Relaxed surfaces of ZnCr2S4 (Fd-3m)

Miller indices refer to the conventional cell with roughly a = 10.0 Å. A slab's termination, or an adsorbate's site, needn't be the most stable one. Unless it was free, the lattice is the bulk crystal's, which may come from another functional.

A (100) slab (24 Cr, 48 S and 12 Zn atoms, net moment 72 μB), relaxed in r2SCAN with the first 30 atoms held:
84
Lattice="7.074 0 0 0 14.148 0 0 0 29.2862" pbc="T T F"
Zn 3.537 1.769 12.142
Zn 3.537 8.843 12.142
S 0 3.673 13.297
S 0 6.938 13.297
S 0 10.747 13.297
S 0 14.012 13.297
Cr 1.769 5.306 13.393
Cr 5.306 5.306 13.393
Cr 1.769 12.38 13.393
Cr 5.306 12.38 13.393
S 3.537 3.673 13.489
S 3.537 6.938 13.489
S 3.537 10.747 13.489
S 3.537 14.012 13.489
Zn 0 1.769 14.643
Zn 0 8.843 14.643
S 1.904 5.306 15.798
S 5.17 5.306 15.798
S 1.904 12.38 15.798
S 5.17 12.38 15.798
Cr 3.537 0 15.894
Cr 3.537 3.537 15.894
Cr 3.537 7.074 15.894
Cr 3.537 10.611 15.894
S 1.904 1.769 15.99
S 5.17 1.769 15.99
S 1.904 8.843 15.99
S 5.17 8.843 15.99
Zn 0 5.306 17.144
Zn 0 12.38 17.144
S 3.537 0.222 8.246
S 3.537 10.388 8.246
S 3.537 3.404 8.266
S 3.537 7.206 8.266
S 0 0.347 8.363
S 0 10.264 8.366
S 0 3.404 8.507
S 0 7.207 8.506
Cr 1.84 1.862 8.58
Cr 5.234 1.862 8.58
Cr 1.84 8.748 8.58
Cr 5.234 8.748 8.58
Zn 0 12.38 8.635
Zn 3.537 12.379 9.412
Zn 3.537 5.304 9.554
Cr 0 0.055 10.915
S 1.62 1.795 10.87
S 5.454 1.795 10.87
Cr 0 3.573 10.883
Cr 0 7.038 10.881
S 1.621 8.815 10.87
S 5.453 8.815 10.87
Cr 0 10.555 10.914
S 1.629 12.378 10.906
S 5.445 12.378 10.906
S 1.648 5.307 10.994
S 5.426 5.307 10.994
S 3.537 0.118 18.298
S 3.537 3.388 18.297
S 3.537 10.483 18.325
S 0 0.148 18.42
Cr 1.778 1.759 18.407
Cr 5.296 1.759 18.407
S 0 3.387 18.429
S 0 7.227 18.418
S 3.537 7.185 18.394
Cr 1.755 8.856 18.385
Cr 5.319 8.856 18.385
S 0 10.473 18.437
Zn 3.537 5.096 19.848
Zn 3.537 12.421 19.789
Cr 0 0.049 20.719
Cr 0 3.498 20.732
Cr 0 6.941 20.704
Zn 3.537 7.983 20.722
Cr 0 10.8 20.72
S 1.612 1.777 20.787
S 5.462 1.777 20.787
S 1.515 8.807 20.886
S 5.559 8.807 20.886
S 1.585 12.421 21.033
S 5.489 12.421 21.033
S 1.604 5.298 21.078
S 5.47 5.298 21.078

A (111) slab (16 Cr, 32 S and 8 Zn atoms, net moment 48 μB), relaxed in r2SCAN:
56
Lattice="7.074 0 0 0 12.2525 0 0 0 25.8318" pbc="T T F"
Cr 5.306 3.016 7.483
Zn 1.769 5.261 8.527
S 1.769 7.409 8.512
S 3.626 3.992 8.648
S 6.985 3.992 8.648
S 0.2 10.146 8.563
S 3.337 10.146 8.563
S 5.306 1.114 8.683
S 5.306 7.133 8.708
Zn 5.306 11.037 8.69
S 1.769 1.035 8.779
Cr 3.539 8.197 9.932
Cr 7.072 8.197 9.932
Cr 5.306 5.17 10.032
Cr 1.769 11.222 9.987
Cr 0.038 1.995 10.084
Cr 3.499 1.995 10.084
S 5.306 3.072 11.317
S 1.769 9.182 11.267
S 3.659 6.226 11.381
S 6.952 6.226 11.381
S 5.306 9.051 11.382
S 0.139 0.057 11.452
S 3.398 0.057 11.452
S 1.769 2.9 11.455
Zn 1.769 5.123 12.215
Zn 5.306 11.217 12.262
Cr 5.306 7.177 12.871
Cr 1.769 0.991 12.96
Zn 5.306 3.045 13.616
Zn 1.769 9.204 13.569
S 5.306 5.269 14.377
S 3.676 8.111 14.38
S 6.935 8.111 14.38
S 1.769 11.37 14.45
S 0.122 1.942 14.451
S 3.415 1.942 14.451
S 1.769 5.096 14.515
S 5.306 11.239 14.565
Cr 3.575 6.173 15.748
Cr 7.036 6.173 15.748
Cr 1.769 2.998 15.8
Cr 5.306 9.199 15.845
Cr 0.002 12.224 15.9
Cr 3.535 12.224 15.9
S 1.769 1.035 17.124
S 1.769 7.055 17.148
S 5.306 7.134 17.053
Zn 1.769 9.384 17.142
S 0.089 4.176 17.184
S 3.448 4.176 17.184
S 5.306 0.76 17.32
Zn 5.306 2.908 17.304
S 3.737 10.275 17.269
S 6.874 10.275 17.269
Cr 1.769 5.152 18.349

A (100) slab (12 Cr, 24 S and 6 Zn atoms, net moment 36 μB), relaxed in r2SCAN with the first 14 atoms held:
42
Lattice="7.074 0 0 0 7.074 0 0 0 28.1317" pbc="T T F"
S 1.769 1.904 12.142
S 1.769 5.17 12.142
Cr 0 3.537 12.238
Cr 3.537 3.537 12.238
S 5.306 1.904 12.334
S 5.306 5.17 12.334
Zn 1.769 0 13.489
S 3.673 3.537 14.643
S 6.938 3.537 14.643
Cr 5.306 1.769 14.739
Cr 5.306 5.306 14.739
S 3.673 0 14.835
S 6.938 0 14.835
Zn 1.769 3.537 15.99
S 5.306 1.57 7.118
S 5.306 5.504 7.118
S 1.769 1.589 7.364
S 1.769 5.485 7.364
Cr 3.572 0 7.463
Cr 7.039 0 7.463
Zn 5.306 3.537 8.311
S 0.154 0 9.74
S 3.383 0 9.74
Cr 1.769 1.786 9.707
Cr 1.769 5.288 9.707
S 0.117 3.537 9.836
S 3.42 3.537 9.836
Zn 5.306 0 10.989
Cr 0.052 0 17.199
Cr 3.485 0 17.199
S 1.769 1.628 17.259
S 5.306 1.635 17.254
S 1.769 5.446 17.259
S 5.306 5.439 17.254
Zn 5.306 3.537 18.716
Zn 5.306 0 19.323
Cr 1.769 1.89 19.593
Cr 1.769 5.184 19.593
S 0.306 0 19.826
S 3.231 0 19.826
S 0.161 3.537 19.979
S 3.376 3.537 19.979

A (311) slab (16 Cr, 32 S and 8 Zn atoms, net moment 48 μB), relaxed in r2SCAN with the first 22 atoms held:
56
Lattice="7.074 0 0 -3.537 11.7309 0 0 0 26.3455" pbc="T T F"
Cr 0 3.199 10.997
Cr 3.537 3.199 10.997
Cr 1.769 9.065 10.997
Zn -1.769 6.932 11.374
S 1.769 4.717 11.607
S 5.306 4.635 11.78
S 0.136 10.624 11.838
S 3.401 10.624 11.838
Cr 5.306 0.533 12.505
S -0.136 2.174 13.173
S 3.673 2.174 13.173
S 1.769 8.162 13.231
S -1.769 8.08 13.404
Zn 1.769 5.865 13.637
Cr 5.306 3.733 14.014
Cr 0 9.598 14.014
Cr 3.537 9.598 14.014
Zn 1.769 1.6 14.391
S 1.769 11.116 14.623
S -1.769 11.034 14.797
S -0.136 5.291 14.855
S 3.673 5.291 14.855
S 3.421 1.325 6.942
S -1.767 7.217 7.084
S 1.769 7.067 7.378
Zn 5.419 5.232 8.041
Cr 2.057 2.649 8.086
Cr -0.022 8.472 8.097
Cr 3.562 8.475 8.094
Zn 4.648 0.45 8.535
S -1.774 10.031 8.495
S 1.744 9.988 8.73
S 0.202 4.159 8.751
S 3.478 4.317 8.844
Cr 1.776 5.885 9.464
S 1.771 1.721 10.222
S 0.139 7.481 10.181
S 3.392 7.497 10.185
S 5.292 1.676 10.385
Zn -1.78 11.062 10.528
Cr -1.751 6.908 15.563
S -0.155 8.606 16.226
S 3.696 8.57 16.193
S 5.289 2.817 16.264
S 1.799 2.789 16.366
Zn 5.13 0.496 16.746
Zn 1.765 7.607 16.927
Cr 3.559 4.36 16.954
Cr -1.812 10.264 16.968
Cr 0.002 4.262 17.113
S 5.301 5.768 17.662
S 1.819 5.643 17.912
S 3.494 11.461 17.904
S -0.301 11.711 17.995
Cr 1.375 1.466 18.188
S 0.259 3.067 19.124

A (310) slab (28 Cr, 56 S and 14 Zn atoms, net moment 84 μB), relaxed in r2SCAN with the first 42 atoms held:
98
Lattice="10.0041 0 0 0 15.8179 0 0 0 24.7438" pbc="T T F"
S 7.599 4.867 10.304
S 7.407 12.776 10.304
S 2.405 4.624 10.425
Cr 0 4.745 10.364
S 2.597 12.533 10.425
Cr 5.002 12.654 10.364
S 9.908 7.057 11.034
S 5.098 14.966 11.034
Zn 6.253 3.164 11.155
Cr 7.503 7.118 11.155
Zn 8.754 11.073 11.155
Cr 7.503 15.027 11.155
S 5.098 7.179 11.277
S 9.908 15.088 11.277
Cr 0 1.582 11.946
S 2.405 1.703 11.885
Cr 5.002 9.491 11.946
S 2.597 9.612 11.885
S 7.599 1.46 12.007
S 7.407 9.369 12.007
S 0.096 3.894 12.616
S 4.906 11.803 12.616
Zn 3.752 0 12.737
Cr 2.501 3.954 12.737
Zn 1.251 7.909 12.737
Cr 2.501 11.863 12.737
S 4.906 4.015 12.858
S 0.096 11.924 12.858
Cr 5.002 6.327 13.528
S 7.407 6.449 13.467
Cr 0 14.236 13.528
S 7.599 14.358 13.467
S 2.597 6.206 13.589
S 2.405 14.115 13.589
S 9.908 0.73 14.197
S 5.098 8.639 14.197
Cr 7.503 0.791 14.319
Zn 8.754 4.745 14.319
Cr 7.503 8.7 14.319
Zn 6.253 12.654 14.319
S 5.098 0.852 14.44
S 9.908 8.761 14.44
S 7.263 3.415 7.016
S 7.743 11.324 7.016
S 2.845 3.115 7.284
S 2.157 11.024 7.284
Cr 4.935 3.589 7.59
Cr 0.067 11.498 7.59
S 5.153 5.816 7.78
S 9.853 13.725 7.78
Cr 7.486 5.514 8.098
S 9.864 5.592 8.109
Cr 7.52 13.423 8.098
S 5.143 13.501 8.109
Zn 8.302 1.964 8.352
Zn 6.704 9.873 8.352
S 2.666 0.117 8.646
S 2.337 8.026 8.646
S 7.644 7.827 8.81
S 7.362 15.736 8.81
Cr 0.053 7.805 8.879
Cr 4.949 15.714 8.879
Cr 2.534 2.344 9.477
S 4.931 2.26 9.48
Zn 3.691 6.399 9.507
S 0.071 10.169 9.48
Cr 2.468 10.253 9.477
Zn 1.311 14.308 9.507
S 0.092 2.435 9.677
S 4.91 10.344 9.677
S 2.6 3.284 15.111
S 2.402 11.193 15.111
S 7.416 3.033 15.183
Cr 5.015 3.134 15.181
S 7.591 10.942 15.183
Cr 9.992 11.043 15.181
Cr 2.407 5.594 15.786
Cr 2.595 13.503 15.786
S 4.82 5.53 15.873
S 0.182 13.439 15.873
Zn 1.344 1.558 15.976
Zn 3.658 9.467 15.976
S 0.093 5.542 16.063
S 4.91 13.451 16.063
Cr 0.045 7.861 16.54
Cr 4.957 15.77 16.54
S 7.693 7.771 16.563
S 7.314 15.68 16.563
S 2.338 7.703 16.792
S 2.665 15.612 16.792
Zn 5.408 7.425 16.974
Zn 9.599 15.334 16.974
Cr 7.55 2.029 17.281
Cr 7.456 9.937 17.281
S 5.21 2.204 17.405
S 9.796 10.113 17.405
S 9.847 1.609 17.786
S 5.159 9.518 17.786

A (310) slab (56 Cr, 112 S and 28 Zn atoms, net moment 168 μB), relaxed in r2SCAN:
196
Lattice="10.0041 0 0 0 31.6359 0 0 0 25.474" pbc="T T F"
S 7.747 27.152 7.004
S 7.214 3.508 7.067
S 2.114 26.767 7.241
S 2.873 3.233 7.306
Cr 0.056 27.303 7.616
Cr 4.941 3.779 7.7
S 5.167 6.161 7.729
S 9.829 14.182 7.72
S 9.855 29.543 7.736
S 5.2 21.33 7.777
S 9.895 5.641 8.131
S 5.223 13.573 8.09
S 9.747 21.404 8.104
Cr 7.533 29.23 8.113
S 5.154 29.33 8.095
Cr 7.549 5.574 8.16
Cr 7.548 13.778 8.247
Cr 7.322 21.518 8.255
Zn 6.683 25.722 8.337
Zn 8.247 1.987 8.356
Zn 9.583 16.281 8.518
S 2.68 0.119 8.612
S 2.369 8.096 8.658
Zn 5.488 8.297 8.679
S 2.655 15.978 8.746
S 2.342 23.773 8.677
S 7.359 31.561 8.791
S 7.711 7.838 8.867
Cr 0.061 23.587 8.943
S 7.651 23.712 8.878
Cr 4.959 31.519 8.903
Cr 0.071 7.877 8.958
Cr 4.94 15.807 9.016
S 7.301 15.926 8.986
S 0.125 10.228 9.342
Cr 2.538 2.328 9.43
S 4.87 18.103 9.443
Zn 3.802 22.126 9.399
Cr 2.459 26.025 9.441
S 4.931 2.274 9.48
Zn 3.579 6.342 9.538
Zn 1.328 14.238 9.526
S 0.067 25.958 9.506
Zn 1.312 30.111 9.464
S 0.088 2.45 9.625
S 4.831 10.255 9.609
S 0.172 18.146 9.642
S 4.889 26.152 9.645
Cr 2.424 10.197 9.703
Cr 2.572 18.102 9.766
Cr 5.036 12.668 10.298
S 7.445 12.777 10.333
Cr 9.981 20.543 10.311
Cr 4.974 28.453 10.327
S 7.41 28.58 10.331
S 2.41 4.596 10.425
Cr 0.015 4.74 10.353
S 7.596 4.867 10.364
S 2.606 12.506 10.371
S 2.408 20.411 10.401
S 7.572 20.651 10.379
S 2.571 28.326 10.373
S 9.915 7.025 11.1
Zn 8.882 11.023 11.078
S 5.096 14.902 11.129
Zn 6.138 18.942 11.142
S 9.894 22.799 11.107
S 5.112 30.75 11.068
Cr 7.516 30.843 11.133
Zn 6.198 3.155 11.207
Cr 7.524 7.113 11.197
Cr 7.501 15.043 11.24
Cr 7.48 22.934 11.194
Zn 8.795 26.88 11.212
S 9.918 30.911 11.239
S 5.089 7.165 11.267
S 9.919 15.061 11.321
S 5.082 22.981 11.277
S 2.396 1.717 11.823
S 2.59 25.427 11.836
Cr 0.006 1.58 11.891
Cr 4.998 9.486 11.927
S 2.603 9.614 11.934
Cr 4.979 25.288 11.928
S 7.607 1.47 11.961
S 7.414 9.383 11.982
S 7.599 17.286 12.05
Cr 0.013 17.373 11.98
S 2.404 17.511 11.986
S 7.389 25.192 11.997
S 0.103 3.891 12.612
S 4.908 11.794 12.56
S 0.096 19.689 12.586
S 4.888 27.613 12.583
Zn 3.706 0.036 12.674
Cr 2.5 3.929 12.733
Zn 1.267 7.909 12.737
Cr 2.5 11.889 12.741
Zn 1.327 23.727 12.737
Cr 2.494 27.659 12.699
Zn 3.706 15.782 12.8
Cr 2.494 19.795 12.775
S 4.908 4.024 12.914
S 0.103 11.927 12.862
S 4.888 19.841 12.891
S 0.096 27.765 12.888
S 7.599 30.168 13.424
S 2.603 6.204 13.54
Cr 4.998 6.332 13.547
S 7.414 6.434 13.492
S 7.607 14.348 13.513
Cr 4.979 22.166 13.546
S 7.389 22.261 13.477
S 2.404 29.943 13.488
Cr 0.013 30.081 13.494
Cr 0.006 14.238 13.583
S 2.59 22.027 13.638
S 2.396 14.101 13.651
Cr 7.501 0.775 14.234
S 9.919 0.757 14.153
S 5.089 8.652 14.207
S 9.918 16.543 14.235
S 5.082 24.473 14.197
S 5.096 0.916 14.345
Cr 7.524 8.705 14.277
Zn 6.198 12.663 14.267
Cr 7.516 16.611 14.341
Zn 8.795 20.574 14.262
Cr 7.48 24.52 14.28
Zn 6.138 28.512 14.332
Zn 8.882 4.795 14.396
S 9.915 8.793 14.374
S 5.112 16.704 14.406
S 9.894 24.654 14.367
S 2.41 11.222 15.049
S 7.445 3.041 15.141
S 2.606 3.312 15.103
S 7.596 10.951 15.11
Cr 0.015 11.078 15.121
S 7.41 18.874 15.143
Cr 4.974 19.001 15.147
S 2.571 19.128 15.101
S 7.572 26.803 15.095
S 2.408 27.043 15.073
Cr 5.036 3.15 15.176
Cr 9.981 26.911 15.163
Cr 2.572 29.352 15.708
Cr 2.424 5.621 15.771
S 0.088 13.368 15.849
S 4.889 21.302 15.829
S 0.172 29.308 15.832
Zn 1.328 1.58 15.948
S 4.831 5.563 15.865
Zn 3.579 9.475 15.936
Cr 2.538 13.49 16.044
S 4.931 13.544 15.994
Zn 1.312 17.343 16.01
Cr 2.459 21.429 16.033
S 0.067 21.495 15.968
S 4.87 29.35 16.031
S 0.125 5.59 16.132
Zn 3.802 25.328 16.075
Cr 4.94 0.011 16.458
Cr 0.071 7.941 16.516
Cr 0.061 23.867 16.531
S 7.301 31.528 16.488
S 7.711 7.98 16.607
Cr 4.959 15.935 16.571
S 7.651 23.742 16.596
S 7.359 15.893 16.683
S 2.655 31.475 16.728
Zn 5.488 7.52 16.795
S 2.369 7.721 16.816
S 2.342 23.68 16.797
S 2.68 15.699 16.862
Zn 9.583 31.173 16.956
Zn 8.247 13.831 17.118
Zn 6.683 21.732 17.137
Cr 7.548 2.04 17.227
Cr 7.322 25.936 17.219
Cr 7.549 10.244 17.314
S 9.895 10.177 17.343
S 5.223 2.244 17.384
S 5.154 18.124 17.379
Cr 7.533 18.224 17.361
S 9.747 26.05 17.37
S 5.167 9.657 17.745
S 9.855 17.91 17.738
S 5.2 26.124 17.697
S 9.829 1.636 17.754
Cr 4.941 12.039 17.774
Cr 0.056 20.151 17.858
S 2.873 12.585 18.168
S 2.114 20.687 18.233
S 7.214 12.31 18.407
S 7.747 20.302 18.47

A (311) slab (32 Cr, 64 S and 16 Zn atoms, net moment 96 μB), relaxed in r2SCAN:
112
Lattice="12.2525 0 0 4.0842 13.5457 0 0 0 26.3455" pbc="T T F"
S 9.573 8.226 7.587
S 1.244 1.451 7.809
S 7.414 1.485 7.793
S 8.304 5.143 7.752
Cr 7.517 7.275 7.755
S 3.27 8.245 7.815
S 10.443 11.797 7.774
S 2.108 4.86 8.049
S 4.185 11.669 8.048
Zn 11.563 2.019 8.731
Cr 10.152 6.21 8.723
Zn 13.601 8.889 8.73
Cr 11.927 13.092 8.676
Cr 2.977 2.753 8.784
Cr 3.922 6.154 8.79
Cr 4.974 9.596 8.783
Cr 6.066 12.956 8.779
Zn 9.341 10.162 8.916
Zn 7.217 3.43 8.965
S 3.959 0.642 9.155
S 5.875 7.409 9.345
S 4.939 4.046 9.399
S 7.014 10.782 9.365
S 13.235 11.009 9.437
S 10.082 0.468 9.458
S 11.21 4.156 9.466
S 12.195 7.259 9.495
Cr 15.292 12.023 10.131
Cr 13.269 5.212 10.151
S 2.1 3.191 10.881
S 3.015 6.3 10.907
S 9.333 6.443 10.894
S 4.124 9.996 10.886
S 5.082 13.087 10.869
S 11.321 13.233 10.899
S 8.242 3.076 11.07
S 10.289 9.83 11.05
Zn 4.97 0.347 11.164
Zn 7.095 7.082 11.298
Cr 12.225 11.114 11.636
Cr 9.162 0.939 11.651
Cr 4.092 4.283 11.68
Cr 10.194 4.315 11.667
Cr 11.232 7.714 11.665
Cr 6.14 11.075 11.66
Zn 1.028 1.521 12.1
Zn 3.054 8.31 12.091
S 12.16 5.57 12.272
S 14.192 12.357 12.252
S 11.067 2.203 12.448
S 13.112 9.003 12.432
S 5.103 2.278 12.513
S 6.048 5.407 12.515
S 7.153 9.065 12.505
S 8.085 12.201 12.494
Cr 7.144 3.373 13.184
Cr 9.192 10.173 13.162
S 9.183 4.481 13.84
S 10.289 8.139 13.831
S 11.233 11.268 13.833
S 8.251 1.345 13.851
S 3.224 4.542 13.913
S 5.269 11.342 13.897
S 2.144 1.189 14.093
S 4.177 7.976 14.073
Zn 15.309 12.025 14.245
Zn 13.283 5.236 14.255
Cr 4.111 2.432 14.709
Cr 10.197 2.47 14.685
Cr 5.105 5.831 14.681
Cr 6.142 9.231 14.679
Cr 12.245 9.262 14.666
Cr 7.175 12.607 14.695
Zn 9.242 6.464 15.048
Zn 11.366 13.198 15.182
S 6.047 3.716 15.295
S 8.095 10.469 15.275
S 5.016 0.313 15.446
S 13.322 7.246 15.439
S 11.254 0.459 15.476
S 12.213 3.549 15.46
S 7.003 7.103 15.451
S 14.237 10.355 15.465
Cr 1.044 1.523 16.215
Cr 3.068 8.334 16.194
S 3.102 2.537 16.908
S 4.142 6.287 16.851
S 5.126 9.389 16.88
S 11.397 9.5 16.947
S 6.255 13.078 16.887
S 9.322 2.764 16.98
S 10.462 6.137 17.001
S 12.378 12.904 17.191
Zn 6.996 3.383 17.43
Zn 9.12 10.116 17.38
Cr 10.271 0.59 17.567
Cr 11.363 3.95 17.562
Zn 2.736 4.656 17.615
Cr 6.184 7.335 17.622
Cr 12.414 7.391 17.556
Cr 13.359 10.793 17.561
Zn 4.773 11.526 17.614
Cr 4.41 0.454 17.67
S 12.152 1.876 18.298
S 14.229 8.686 18.296
S 13.067 5.301 18.53
S 15.093 12.094 18.537
S 5.894 1.749 18.572
Cr 8.819 6.271 18.591
S 8.033 8.402 18.593
S 8.923 12.06 18.552
S 6.764 5.319 18.758
